Relaxed structures from a DFT study of these cases:
- tricarbonyl(trimethylenemethane)ruthenium adsorbed on a full inhibitor layer of trimethylamine (bound by NMe3 → C3H8N* + ½ H2; 3.2 per nm²) on bare Ru(0001)
- the reaction Ru(tmm)(CO)3 → C7H5O3Ru* + H* (by C-H scission; Ru(tmm)(CO)3 = tricarbonyl(trimethylenemethane)ruthenium) at a full inhibitor layer of trimethylamine (bound by NMe3 → C3H8N* + ½ H2; 3.2 per nm²) on bare Ru(0001)
- the reaction Ru(tmm)(CO)3 → Ru(tmm)(CO)2* + CO* (Ru(tmm)(CO)3 = tricarbonyl(trimethylenemethane)ruthenium) at a full inhibitor layer of trimethylamine (bound by NMe3 → C3H8N* + ½ H2; 3.2 per nm²) on bare Ru(0001)
- tricarbonyl(trimethylenemethane)ruthenium adsorbed on a full inhibitor layer of trimethylamine (bound by NMe3 → C3H8N* + ½ H2; 3.2 per nm²), less one molecule per cell, on bare Ru(0001)
- the reaction Ru(tmm)(CO)3 → C7H5O3Ru* + H* (by C-H scission; Ru(tmm)(CO)3 = tricarbonyl(trimethylenemethane)ruthenium) at a full inhibitor layer of trimethylamine (bound by NMe3 → C3H8N* + ½ H2; 3.2 per nm²), less one molecule per cell, on bare Ru(0001)
- the reaction Ru(tmm)(CO)3 → Ru(tmm)(CO)3* (between the inhibitors; Ru(tmm)(CO)3 = tricarbonyl(trimethylenemethane)ruthenium) at a full inhibitor layer of trimethylamine (bound by NMe3 → C3H8N* + ½ H2; 3.2 per nm²), less one molecule per cell, on bare Ru(0001)
- the reaction Ru(tmm)(CO)3 → Ru(tmm)(CO)2* + CO* (Ru(tmm)(CO)3 = tricarbonyl(trimethylenemethane)ruthenium) at a full inhibitor layer of trimethylamine (bound by NMe3 → C3H8N* + ½ H2; 3.2 per nm²), less one molecule per cell, on bare Ru(0001)

They can include metastable forms and reference structures, such as a clean host or a free molecule. Learned potentials proposed many of the starting structures, and made any amorphous part.

A slab (C15H40N5Ru100), relaxed in r2SCAN+rVV10 with the first 50 atoms held:
160
Lattice="13.485 0 0 -6.7425 11.6784 0 0 0 25" pbc="T T F"
Ru 0 1.557 6
Ru 2.697 1.557 6
Ru 5.394 1.557 6
Ru 8.091 1.557 6
Ru 10.788 1.557 6
Ru -1.349 3.893 6
Ru 1.348 3.893 6
Ru 4.045 3.893 6
Ru 6.742 3.893 6
Ru 9.439 3.893 6
Ru -2.697 6.229 6
Ru 0 6.229 6
Ru 2.697 6.229 6
Ru 5.394 6.229 6
Ru 8.091 6.229 6
Ru -4.046 8.564 6
Ru -1.349 8.564 6
Ru 1.348 8.564 6
Ru 4.045 8.564 6
Ru 6.742 8.564 6
Ru -5.394 10.9 6
Ru -2.697 10.9 6
Ru 0 10.9 6
Ru 2.697 10.9 6
Ru 5.394 10.9 6
Ru 1.348 0.779 8.126
Ru 4.045 0.779 8.126
Ru 6.742 0.779 8.126
Ru 9.439 0.779 8.126
Ru 12.136 0.779 8.126
Ru 0 3.114 8.126
Ru 2.697 3.114 8.126
Ru 5.394 3.114 8.126
Ru 8.091 3.114 8.126
Ru 10.788 3.114 8.126
Ru -1.349 5.45 8.126
Ru 1.348 5.45 8.126
Ru 4.045 5.45 8.126
Ru 6.742 5.45 8.126
Ru 9.439 5.45 8.126
Ru -2.697 7.786 8.126
Ru 0 7.786 8.126
Ru 2.697 7.786 8.126
Ru 5.394 7.786 8.126
Ru 8.091 7.786 8.126
Ru -4.046 10.121 8.126
Ru -1.349 10.121 8.126
Ru 1.348 10.121 8.126
Ru 4.045 10.121 8.126
Ru 6.742 10.121 8.126
Ru 10.788 1.55 10.248
Ru -0.014 1.552 10.245
Ru 8.088 1.559 10.242
Ru 4.031 3.892 10.245
Ru 6.74 3.907 10.223
Ru -2.695 6.228 10.246
Ru 8.091 6.218 10.241
Ru -4.035 8.566 10.241
Ru -1.336 8.565 10.228
Ru 1.339 8.572 10.245
Ru -5.392 10.891 10.236
Ru 0.004 10.901 10.236
Ru 5.39 1.543 10.254
Ru 2.709 1.564 10.251
Ru -1.354 3.882 10.265
Ru 1.35 3.89 10.253
Ru 9.427 3.898 10.259
Ru -0.011 6.234 10.265
Ru 2.691 6.227 10.261
Ru 5.4 6.229 10.253
Ru 4.055 8.557 10.251
Ru 6.739 8.551 10.269
Ru -2.7 10.902 10.251
Ru 2.699 10.895 10.251
Ru 5.399 10.907 10.254
Ru 6.723 0.74 12.286
Ru 9.418 0.739 12.345
Ru 1.349 0.813 12.308
Ru 4.054 0.759 12.299
Ru 2.674 3.107 12.29
Ru 5.419 3.102 12.29
Ru 8.158 3.094 12.315
Ru 10.784 3.117 12.316
Ru 0.009 3.156 12.297
Ru -1.326 5.423 12.292
Ru 1.329 5.408 12.289
Ru 4.026 5.443 12.348
Ru -2.747 7.794 12.328
Ru 2.694 7.801 12.303
Ru 5.395 7.786 12.291
Ru 8.115 7.794 12.303
Ru -1.378 10.141 12.278
Ru 1.367 10.064 12.347
Ru 4.073 10.119 12.274
Ru 6.739 10.098 12.339
Ru -4.001 10.155 12.278
Ru 12.226 0.762 12.373
Ru 6.687 5.381 12.36
Ru 9.447 5.452 12.356
Ru -0.024 7.779 12.356
C 5.789 4.486 14.122
C -3.828 7.504 14.123
C 1.682 8.956 14.143
C -0.079 0.401 14.151
H 1.01 0.771 14.197
C 9.146 2.72 14.151
H 10.246 2.993 14.248
H 5.532 3.356 14.152
H 8.546 7.817 14.155
H 2.546 8.194 14.175
H 6.953 1.333 14.374
N 9.069 1.288 14.516
N 4.522 5.163 14.511
H -1.758 5.955 14.52
N 0.471 8.18 14.523
N 6.74 10.633 14.502
N 9.636 6.095 14.589
H 4.659 10.41 14.635
H 5.486 7.011 14.679
H -0.72 9.909 14.659
H 3.449 3.371 14.778
H 1.481 6.368 14.794
H -4.655 10.588 14.773
H 8.678 3.338 14.934
H -3.44 8.168 14.917
H -0.485 0.988 14.991
H 6.511 4.501 14.952
H 1.999 9.61 14.978
C 7.745 0.97 15.054
H 7.625 6.19 15.136
H 11.05 1.128 15.15
C -2.578 5.742 15.218
C 5.553 10.187 15.228
H 0.903 11.576 15.197
C 3.659 4.295 15.327
C 4.804 6.383 15.266
C -0.473 9.025 15.258
C -5.566 10.333 15.326
H 3.88 6.93 15.449
C 0.824 7.029 15.366
H 5.612 9.111 15.388
C 10.054 0.943 15.543
H -2.563 4.684 15.479
H 2.715 4.797 15.534
H -1.385 8.466 15.458
C 8.579 5.944 15.597
H -0.07 6.474 15.643
H 7.929 9.271 15.572
H 3.213 11.568 15.804
H 7.592 1.493 16.012
H 8.552 4.924 15.981
H -2.426 6.345 16.129
H 5.281 6.134 16.228
H -0.023 9.35 16.21
H 5.482 10.703 16.198
H 4.163 4.047 16.274
H 1.337 7.372 16.277
H -5.599 10.921 16.255
H 9.885 1.554 16.443
H 8.772 6.628 16.437

A slab (C22H46N5O3Ru101), relaxed in r2SCAN+rVV10 with the first 50 atoms held:
177
Lattice="13.485 0 0 -6.7425 11.6784 0 0 0 27.5" pbc="T T F"
Ru 0 1.557 6
Ru 2.697 1.557 6
Ru 5.394 1.557 6
Ru 8.091 1.557 6
Ru 10.788 1.557 6
Ru -1.349 3.893 6
Ru 1.348 3.893 6
Ru 4.045 3.893 6
Ru 6.742 3.893 6
Ru 9.439 3.893 6
Ru -2.697 6.229 6
Ru 0 6.229 6
Ru 2.697 6.229 6
Ru 5.394 6.229 6
Ru 8.091 6.229 6
Ru -4.046 8.564 6
Ru -1.349 8.564 6
Ru 1.348 8.564 6
Ru 4.045 8.564 6
Ru 6.742 8.564 6
Ru -5.394 10.9 6
Ru -2.697 10.9 6
Ru 0 10.9 6
Ru 2.697 10.9 6
Ru 5.394 10.9 6
Ru 1.348 0.779 8.126
Ru 4.045 0.779 8.126
Ru 6.742 0.779 8.126
Ru 9.439 0.779 8.126
Ru 12.136 0.779 8.126
Ru 0 3.114 8.126
Ru 2.697 3.114 8.126
Ru 5.394 3.114 8.126
Ru 8.091 3.114 8.126
Ru 10.788 3.114 8.126
Ru -1.349 5.45 8.126
Ru 1.348 5.45 8.126
Ru 4.045 5.45 8.126
Ru 6.742 5.45 8.126
Ru 9.439 5.45 8.126
Ru -2.697 7.786 8.126
Ru 0 7.786 8.126
Ru 2.697 7.786 8.126
Ru 5.394 7.786 8.126
Ru 8.091 7.786 8.126
Ru -4.046 10.121 8.126
Ru -1.349 10.121 8.126
Ru 1.348 10.121 8.126
Ru 4.045 10.121 8.126
Ru 6.742 10.121 8.126
Ru -0.011 1.558 10.22
Ru 8.099 1.566 10.245
Ru 10.781 1.557 10.232
Ru 9.434 3.893 10.241
Ru -2.697 6.234 10.234
Ru 2.705 6.216 10.246
Ru 5.371 6.238 10.247
Ru 8.097 6.214 10.248
Ru -4.036 8.565 10.243
Ru -1.337 8.562 10.231
Ru 1.333 8.578 10.233
Ru 4.056 8.567 10.236
Ru -5.392 10.883 10.241
Ru 0.001 10.905 10.247
Ru 5.395 10.903 10.238
Ru 2.705 1.569 10.252
Ru 5.386 1.555 10.25
Ru -1.352 3.884 10.252
Ru 1.364 3.886 10.257
Ru 4.036 3.906 10.255
Ru 6.75 3.884 10.262
Ru 0.001 6.233 10.258
Ru 6.734 8.553 10.272
Ru -2.698 10.895 10.251
Ru 2.692 10.908 10.26
Ru 4.061 0.714 12.278
Ru 1.325 0.777 12.272
Ru 6.755 0.783 12.313
Ru 12.215 0.801 12.325
Ru 5.375 3.094 12.301
Ru 8.073 3.065 12.341
Ru 10.823 3.098 12.271
Ru -0.018 3.158 12.273
Ru -1.322 5.42 12.273
Ru 1.347 5.423 12.28
Ru 6.74 5.438 12.306
Ru 9.481 5.417 12.332
Ru -2.755 7.804 12.326
Ru -0.009 7.769 12.345
Ru 2.664 7.804 12.288
Ru 8.17 7.786 12.328
Ru -4.002 10.146 12.281
Ru -1.381 10.123 12.278
Ru 1.36 10.059 12.341
Ru 4.064 10.118 12.274
Ru 9.451 0.77 12.356
Ru 4.053 5.47 12.419
Ru 5.356 7.737 12.41
Ru 6.728 10.144 12.36
Ru 2.67 3.056 12.46
H 6.719 8.519 13.271
C 5.444 6.335 13.916
H 6.521 5.779 14.011
C -0.154 0.501 14.132
C 3.883 3.673 14.113
H 2.489 8.075 14.109
C 1.671 8.898 14.105
H 0.958 0.765 14.175
H 6.934 1.222 14.204
C 7.78 2 14.157
C -3.777 7.386 14.164
H -1.567 6.056 14.32
H 8.599 7.624 14.256
H 4.914 3.307 14.361
H 4.427 10.79 14.362
N 8.999 1.248 14.547
H 10.211 2.959 14.473
N 9.819 5.937 14.468
N 0.439 8.169 14.507
N 6.524 10.744 14.465
H 4.16 1.093 14.607
N 2.867 2.766 14.612
H 3.764 4.649 14.576
H -0.718 9.933 14.605
H 1.47 6.389 14.885
H 2.063 9.483 14.949
H -4.928 10.476 14.915
H -0.547 1.127 14.95
H 7.454 2.678 14.967
H 1.481 4.287 14.989
C -2.336 5.647 14.999
H -3.37 8.008 14.976
C 5.219 10.418 15.039
H -2.188 4.578 15.131
H 1.139 11.265 15.131
C 9.997 2.126 15.157
C -0.485 9.056 15.223
H 5.137 9.342 15.184
C 3.416 1.572 15.26
H 10.911 1.567 15.345
H 8.664 4.4 15.305
H 7.906 5.999 15.315
C 5.054 6.177 15.32
C 0.775 7.052 15.403
H -1.406 8.52 15.445
C -5.9 10.299 15.383
C 8.657 0.224 15.545
H 2.621 0.859 15.468
C 1.868 3.397 15.482
C 8.836 5.461 15.452
H 1.042 2.701 15.636
H 3.547 7.729 15.583
H 7.463 9.233 15.578
H -0.118 6.502 15.68
H 2.792 11.307 15.792
H 6.48 4.603 15.863
H -2.213 6.155 15.968
C 3.978 6.84 16.023
H 5.095 10.931 16.001
H 9.618 2.541 16.103
H 3.905 1.86 16.2
C 5.612 5.16 16.2
H -0.026 9.395 16.163
H 1.253 7.439 16.312
H -5.97 10.842 16.336
H 8.29 0.708 16.46
H 2.316 3.656 16.45
H 9.193 5.646 16.469
H 3.257 6.201 16.529
H 4.895 4.537 16.733
Ru 5.766 7.092 17.232
C 7.62 7.386 17.595
C 5.345 8.856 17.782
O 8.702 7.679 17.876
O 5.009 9.877 18.206
C 5.211 6.263 18.833
O 4.913 5.728 19.807

A slab (C22H46N5O3Ru101), relaxed in r2SCAN+rVV10 with the first 50 atoms held:
177
Lattice="13.485 0 0 -6.7425 11.6784 0 0 0 27.5" pbc="T T F"
Ru 0 1.557 6
Ru 2.697 1.557 6
Ru 5.394 1.557 6
Ru 8.091 1.557 6
Ru 10.788 1.557 6
Ru -1.349 3.893 6
Ru 1.348 3.893 6
Ru 4.045 3.893 6
Ru 6.742 3.893 6
Ru 9.439 3.893 6
Ru -2.697 6.229 6
Ru 0 6.229 6
Ru 2.697 6.229 6
Ru 5.394 6.229 6
Ru 8.091 6.229 6
Ru -4.046 8.564 6
Ru -1.349 8.564 6
Ru 1.348 8.564 6
Ru 4.045 8.564 6
Ru 6.742 8.564 6
Ru -5.394 10.9 6
Ru -2.697 10.9 6
Ru 0 10.9 6
Ru 2.697 10.9 6
Ru 5.394 10.9 6
Ru 1.348 0.779 8.126
Ru 4.045 0.779 8.126
Ru 6.742 0.779 8.126
Ru 9.439 0.779 8.126
Ru 12.136 0.779 8.126
Ru 0 3.114 8.126
Ru 2.697 3.114 8.126
Ru 5.394 3.114 8.126
Ru 8.091 3.114 8.126
Ru 10.788 3.114 8.126
Ru -1.349 5.45 8.126
Ru 1.348 5.45 8.126
Ru 4.045 5.45 8.126
Ru 6.742 5.45 8.126
Ru 9.439 5.45 8.126
Ru -2.697 7.786 8.126
Ru 0 7.786 8.126
Ru 2.697 7.786 8.126
Ru 5.394 7.786 8.126
Ru 8.091 7.786 8.126
Ru -4.046 10.121 8.126
Ru -1.349 10.121 8.126
Ru 1.348 10.121 8.126
Ru 4.045 10.121 8.126
Ru 6.742 10.121 8.126
Ru -0.008 1.561 10.223
Ru 2.708 1.569 10.249
Ru 8.099 1.566 10.243
Ru 10.784 1.555 10.233
Ru 9.434 3.892 10.243
Ru -2.698 6.232 10.237
Ru 5.375 6.234 10.243
Ru 8.1 6.216 10.245
Ru -4.035 8.562 10.244
Ru -1.34 8.561 10.23
Ru 1.335 8.577 10.239
Ru 4.052 8.574 10.241
Ru -5.395 10.885 10.238
Ru 0.002 10.905 10.249
Ru 5.394 10.901 10.236
Ru 5.388 1.555 10.252
Ru -1.352 3.883 10.255
Ru 1.361 3.885 10.255
Ru 4.037 3.908 10.251
Ru 6.751 3.885 10.261
Ru 0 6.231 10.257
Ru 2.712 6.219 10.254
Ru 6.736 8.552 10.268
Ru -2.698 10.896 10.25
Ru 2.692 10.905 10.257
Ru 4.06 0.715 12.276
Ru 1.329 0.778 12.27
Ru 6.76 0.781 12.315
Ru 12.223 0.784 12.337
Ru 5.378 3.095 12.302
Ru 8.073 3.063 12.34
Ru 10.826 3.094 12.274
Ru -0.02 3.157 12.277
Ru -1.324 5.419 12.275
Ru 1.347 5.428 12.278
Ru 6.745 5.44 12.311
Ru 9.475 5.417 12.334
Ru -2.765 7.805 12.332
Ru -0.02 7.767 12.34
Ru 2.644 7.796 12.318
Ru 8.14 7.802 12.296
Ru -4.012 10.142 12.276
Ru -1.387 10.124 12.279
Ru 6.729 10.109 12.331
Ru 4.061 10.152 12.296
Ru 9.458 0.758 12.354
Ru 4.047 5.462 12.394
Ru 5.432 7.739 12.419
Ru 1.346 10.062 12.351
Ru 2.669 3.058 12.452
H 4.225 8.61 13.319
C 5.573 6.388 13.941
H 6.58 5.724 14.037
C -0.088 0.443 14.114
C 3.904 3.687 14.077
H 2.368 8.032 14.144
C 1.594 8.888 14.124
H 1.024 0.722 14.157
H 6.949 1.224 14.211
C 7.792 2.002 14.158
C -3.823 7.402 14.153
H 8.548 7.637 14.228
H 4.934 3.317 14.336
H -1.605 6.077 14.32
N 9.015 1.255 14.541
H 10.209 2.979 14.458
H 3.799 4.68 14.516
N 9.778 5.957 14.472
N 0.353 8.187 14.53
N 6.601 10.688 14.474
H 4.507 10.755 14.514
H 4.147 1.11 14.612
N 2.88 2.803 14.607
H -0.776 9.97 14.581
H -4.829 10.416 14.831
H -0.479 1.074 14.93
H 1.353 6.399 14.945
H 7.472 2.682 14.969
H 1.52 4.347 14.969
C -2.375 5.676 15.004
H -3.43 8.028 14.971
H 2.004 9.47 14.962
C 10.015 2.139 15.14
H 1.169 11.267 15.131
H -2.226 4.609 15.15
C -0.569 9.096 15.215
C 5.335 10.421 15.158
C 3.42 1.612 15.267
H 10.938 1.588 15.31
H 7.873 6.034 15.35
C 5.088 6.225 15.303
C -5.781 10.261 15.35
H 8.642 4.436 15.377
H -1.502 8.581 15.43
H 5.247 9.358 15.363
C 8.686 0.229 15.541
H 2.617 0.915 15.497
C 1.892 3.456 15.471
C 8.809 5.505 15.481
C 0.684 7.092 15.456
H 3.726 7.916 15.509
H 1.054 2.774 15.625
H 7.584 9.202 15.583
H -0.212 6.569 15.772
H 2.826 11.316 15.782
H 6.367 4.551 15.917
H -2.253 6.194 15.967
C 4.048 6.987 15.963
H 9.646 2.547 16.093
H 5.298 10.986 16.099
H 3.925 1.907 16.196
C 5.512 5.157 16.204
H -0.12 9.447 16.157
H 1.191 7.5 16.34
H -5.797 10.835 16.287
H 2.34 3.714 16.44
H 3.237 6.408 16.398
H 8.32 0.712 16.457
H 9.187 5.725 16.482
H 4.717 4.565 16.656
Ru 5.755 7.016 17.319
C 5.714 8.842 17.868
C 7.508 6.828 18.058
O 5.655 9.904 18.315
O 8.52 6.744 18.606
C 4.785 6.332 18.774
O 4.183 5.894 19.65

A slab (C19H38N4O3Ru101), relaxed in r2SCAN+rVV10 with the first 50 atoms held:
165
Lattice="13.485 0 0 -6.7425 11.6784 0 0 0 27.5" pbc="T T F"
Ru 0 1.557 6
Ru 2.697 1.557 6
Ru 5.394 1.557 6
Ru 8.091 1.557 6
Ru 10.788 1.557 6
Ru -1.349 3.893 6
Ru 1.348 3.893 6
Ru 4.045 3.893 6
Ru 6.742 3.893 6
Ru 9.439 3.893 6
Ru -2.697 6.229 6
Ru 0 6.229 6
Ru 2.697 6.229 6
Ru 5.394 6.229 6
Ru 8.091 6.229 6
Ru -4.046 8.564 6
Ru -1.349 8.564 6
Ru 1.348 8.564 6
Ru 4.045 8.564 6
Ru 6.742 8.564 6
Ru -5.394 10.9 6
Ru -2.697 10.9 6
Ru 0 10.9 6
Ru 2.697 10.9 6
Ru 5.394 10.9 6
Ru 1.348 0.779 8.126
Ru 4.045 0.779 8.126
Ru 6.742 0.779 8.126
Ru 9.439 0.779 8.126
Ru 12.136 0.779 8.126
Ru 0 3.114 8.126
Ru 2.697 3.114 8.126
Ru 5.394 3.114 8.126
Ru 8.091 3.114 8.126
Ru 10.788 3.114 8.126
Ru -1.349 5.45 8.126
Ru 1.348 5.45 8.126
Ru 4.045 5.45 8.126
Ru 6.742 5.45 8.126
Ru 9.439 5.45 8.126
Ru -2.697 7.786 8.126
Ru 0 7.786 8.126
Ru 2.697 7.786 8.126
Ru 5.394 7.786 8.126
Ru 8.091 7.786 8.126
Ru -4.046 10.121 8.126
Ru -1.349 10.121 8.126
Ru 1.348 10.121 8.126
Ru 4.045 10.121 8.126
Ru 6.742 10.121 8.126
Ru 5.399 1.55 10.232
Ru 8.083 1.541 10.239
Ru -0.015 1.556 10.242
Ru 10.78 1.559 10.243
Ru 4.042 3.885 10.239
Ru 6.74 3.894 10.238
Ru 8.095 6.223 10.245
Ru -4.033 8.568 10.244
Ru -1.338 8.566 10.231
Ru -5.393 10.89 10.245
Ru -0.004 10.901 10.24
Ru 5.392 10.906 10.249
Ru 2.7 1.566 10.258
Ru -1.359 3.885 10.255
Ru 1.35 3.889 10.253
Ru 9.44 3.894 10.266
Ru -2.697 6.239 10.25
Ru 0.001 6.239 10.258
Ru 2.695 6.235 10.257
Ru 5.395 6.239 10.255
Ru 1.349 8.556 10.261
Ru 4.046 8.562 10.252
Ru 6.734 8.562 10.267
Ru -2.694 10.891 10.254
Ru 2.702 10.902 10.254
Ru 4.064 0.738 12.281
Ru 1.329 0.794 12.299
Ru 8.069 3.098 12.305
Ru 10.833 3.114 12.291
Ru -0.028 3.162 12.293
Ru 5.343 3.174 12.321
Ru -1.315 5.437 12.29
Ru 1.316 5.473 12.294
Ru 4.057 5.452 12.327
Ru 6.748 5.477 12.272
Ru -0.001 7.789 12.307
Ru 2.689 7.804 12.316
Ru 5.37 7.772 12.299
Ru 8.112 7.792 12.311
Ru -1.349 10.131 12.305
Ru 1.341 10.082 12.289
Ru 4.027 10.098 12.288
Ru 6.73 10.108 12.337
Ru -4.002 10.158 12.286
Ru 6.75 0.818 12.358
Ru 9.448 0.756 12.354
Ru 12.204 0.782 12.368
Ru 2.691 3.105 12.356
Ru 9.465 5.433 12.351
Ru -2.749 7.8 12.366
C 7.588 1.679 14.132
C -3.904 7.42 14.147
C -0.144 0.405 14.156
H 0.94 0.768 14.213
H 7.838 2.804 14.185
C 4.552 3.958 14.155
H 4.299 5.072 14.241
H 8.488 7.753 14.214
N 8.842 0.969 14.494
N 3.298 3.232 14.494
N 9.567 5.978 14.509
N 6.653 10.637 14.498
H 4.3 1.372 14.577
H -1.825 5.958 14.63
H 4.566 10.527 14.594
H 1.077 10.813 14.635
H 9.999 2.691 14.782
H 7.49 5.874 14.83
H -4.749 10.542 14.815
H 6.843 1.612 14.943
H 2.184 4.973 14.853
H -3.45 8.03 14.945
H 12.892 0.994 14.974
H 5.304 3.857 14.957
H 0.222 6.721 15.146
C 3.612 1.976 15.185
C -2.686 5.634 15.225
H 1.949 8.438 15.173
C 5.434 10.213 15.188
C 1.774 11.418 15.226
C 9.736 1.781 15.329
C 2.396 4.023 15.345
H 5.42 9.126 15.283
C -5.678 10.309 15.348
H 2.698 1.411 15.362
H -2.627 4.558 15.382
C 8.418 5.627 15.356
H 2.679 10.847 15.417
H 10.65 1.222 15.531
H 1.456 3.483 15.474
H 8.432 4.556 15.564
H 7.791 9.246 15.588
O -1.57 10.146 15.704
H 4.101 2.194 16.146
H -2.657 6.157 16.192
C 0.395 6.547 16.205
C 2.103 8.24 16.232
H 5.375 10.684 16.182
H 1.292 11.671 16.182
H 9.243 2.041 16.278
H 2.86 4.212 16.324
H 8.464 6.184 16.303
C -0.877 9.471 16.316
H -5.721 10.89 16.281
H -0.08 5.672 16.634
H 2.965 8.707 16.694
C 1.62 7.012 16.776
Ru 0.217 8.389 17.464
C 1.716 6.886 18.197
C -1.247 7.779 18.521
C 0.784 9.843 18.566
H 1.265 6.025 18.676
H 2.565 7.325 18.706
O -2.123 7.366 19.135
O 1.165 10.71 19.211

A slab (C19H38N4O3Ru101), relaxed in r2SCAN+rVV10 with the first 50 atoms held:
165
Lattice="13.485 0 0 -6.7425 11.6784 0 0 0 27.5" pbc="T T F"
Ru 0 1.557 6
Ru 2.697 1.557 6
Ru 5.394 1.557 6
Ru 8.091 1.557 6
Ru 10.788 1.557 6
Ru -1.349 3.893 6
Ru 1.348 3.893 6
Ru 4.045 3.893 6
Ru 6.742 3.893 6
Ru 9.439 3.893 6
Ru -2.697 6.229 6
Ru 0 6.229 6
Ru 2.697 6.229 6
Ru 5.394 6.229 6
Ru 8.091 6.229 6
Ru -4.046 8.564 6
Ru -1.349 8.564 6
Ru 1.348 8.564 6
Ru 4.045 8.564 6
Ru 6.742 8.564 6
Ru -5.394 10.9 6
Ru -2.697 10.9 6
Ru 0 10.9 6
Ru 2.697 10.9 6
Ru 5.394 10.9 6
Ru 1.348 0.779 8.126
Ru 4.045 0.779 8.126
Ru 6.742 0.779 8.126
Ru 9.439 0.779 8.126
Ru 12.136 0.779 8.126
Ru 0 3.114 8.126
Ru 2.697 3.114 8.126
Ru 5.394 3.114 8.126
Ru 8.091 3.114 8.126
Ru 10.788 3.114 8.126
Ru -1.349 5.45 8.126
Ru 1.348 5.45 8.126
Ru 4.045 5.45 8.126
Ru 6.742 5.45 8.126
Ru 9.439 5.45 8.126
Ru -2.697 7.786 8.126
Ru 0 7.786 8.126
Ru 2.697 7.786 8.126
Ru 5.394 7.786 8.126
Ru 8.091 7.786 8.126
Ru -4.046 10.121 8.126
Ru -1.349 10.121 8.126
Ru 1.348 10.121 8.126
Ru 4.045 10.121 8.126
Ru 6.742 10.121 8.126
Ru -0.016 1.556 10.242
Ru 5.392 1.554 10.236
Ru 8.095 1.565 10.24
Ru 10.781 1.559 10.241
Ru 4.041 3.883 10.24
Ru 6.748 3.891 10.233
Ru 9.437 3.892 10.249
Ru -2.696 6.239 10.25
Ru 8.096 6.221 10.247
Ru -4.034 8.566 10.243
Ru -1.34 8.567 10.23
Ru -5.395 10.888 10.245
Ru 5.391 10.904 10.249
Ru 2.699 1.564 10.259
Ru -1.354 3.888 10.255
Ru 1.348 3.886 10.253
Ru 0 6.238 10.257
Ru 2.694 6.233 10.257
Ru 5.393 6.237 10.255
Ru 1.348 8.562 10.259
Ru 4.047 8.561 10.252
Ru 6.733 8.56 10.266
Ru -2.697 10.889 10.252
Ru -0.003 10.899 10.257
Ru 2.703 10.903 10.257
Ru 4.048 0.736 12.279
Ru 1.326 0.794 12.298
Ru 6.735 0.791 12.309
Ru 10.828 3.112 12.286
Ru -0.031 3.16 12.295
Ru 5.341 3.176 12.323
Ru -1.315 5.438 12.289
Ru 1.314 5.474 12.293
Ru 4.056 5.453 12.324
Ru 6.754 5.463 12.274
Ru 0.001 7.79 12.305
Ru 2.689 7.8 12.313
Ru 5.371 7.768 12.299
Ru 8.11 7.788 12.31
Ru -1.359 10.111 12.307
Ru 1.339 10.078 12.292
Ru 4.022 10.097 12.291
Ru 6.727 10.103 12.336
Ru -4.006 10.155 12.286
Ru 9.449 0.763 12.353
Ru 12.203 0.777 12.364
Ru 2.688 3.106 12.358
Ru 8.058 3.069 12.353
Ru 9.457 5.419 12.351
Ru -2.754 7.794 12.366
C 7.727 1.923 14.134
C -3.909 7.42 14.142
C -0.145 0.399 14.152
H 0.941 0.756 14.208
H 6.849 1.176 14.187
C 4.545 3.963 14.155
H 4.299 5.077 14.241
H 8.479 7.745 14.209
N 8.933 1.134 14.497
N 3.288 3.245 14.496
N 9.576 5.981 14.511
N 6.648 10.631 14.496
H 4.271 1.376 14.586
H 10.126 2.848 14.62
H -1.814 5.979 14.631
H 4.557 10.516 14.593
H 2.182 4.995 14.845
H 7.501 5.864 14.83
H -4.755 10.537 14.816
H 1.161 11.001 14.79
H -3.461 8.038 14.937
H 12.901 0.99 14.975
H 7.432 2.598 14.956
H 5.297 3.859 14.958
H 0.226 6.836 15.146
H 1.964 8.558 15.11
C 3.593 1.99 15.194
C 9.893 1.965 15.226
C -2.673 5.664 15.234
C 5.428 10.208 15.186
C 2.387 4.044 15.342
H 5.418 9.122 15.285
C -5.684 10.302 15.347
C 1.847 11.654 15.337
H 2.675 1.435 15.377
H 10.807 1.401 15.402
H -2.605 4.595 15.424
C 8.429 5.619 15.356
H 1.444 3.51 15.472
H 8.449 4.547 15.553
H 7.784 9.239 15.586
H 2.748 11.094 15.58
O -1.546 10.242 15.737
H 4.09 2.207 16.151
H 9.463 2.288 16.187
H -2.647 6.214 16.186
C 0.436 6.667 16.199
C 2.151 8.356 16.162
H 5.368 10.682 16.179
H 8.108 0.315 16.266
H 2.851 4.236 16.321
H 8.471 6.17 16.307
C -0.827 9.581 16.335
H -5.728 10.883 16.28
H -0.024 5.794 16.649
H 3.03 8.819 16.598
C 1.683 7.13 16.724
Ru 0.31 8.515 17.456
C 1.827 7.009 18.141
C 0.93 9.97 18.526
H 1.391 6.152 18.64
H 2.696 7.447 18.617
C -1.106 7.913 18.582
O -1.946 7.506 19.247
O 1.347 10.835 19.151
